Relaxed crystal structures

Ba2PdSn3 (Fmmm), relaxed in r2SCAN:
{"group": "Fmmm", "cell": {"a": 9.529, "b": 10.122, "c": 16.521}, "sites": [["Ba", "8f", 0.25, 0.25, 0.25], ["Ba", "8h", 0, 0.2491, 0], ["Pd", "8i", 0, 0, 0.167], ["Sn", "8i", 0, 0, 0.3268], ["Sn", "16n", 0.2403, 0, 0.0866]]}

Ba2PdSn3 (P6/mmm), relaxed in r2SCAN:
{"group": "P6/mmm", "cell": {"a": 9.574, "c": 4.98}, "sites": [["Ba", "1a", 0, 0, 0], ["Ba", "3f", 0.5, 0, 0], ["Pd", "2d", "1/3", "2/3", 0.5], ["Sn", "6m", 0.1725, 0.345, 0.5]]}

HfTi6Sn4 (P-6m2), relaxed in r2SCAN:
{"group": "P-6m2", "cell": {"a": 4.774, "c": 11.29}, "sites": [["Hf", "1c", "1/3", "2/3", 0], ["Ti", "2g", 0, 0, 0.1267], ["Ti", "2g", 0, 0, 0.3721], ["Ti", "2i", "2/3", "1/3", 0.2511], ["Sn", "1e", "2/3", "1/3", 0], ["Sn", "2h", "1/3", "2/3", 0.264], ["Sn", "1f", "2/3", "1/3", 0.5]]}
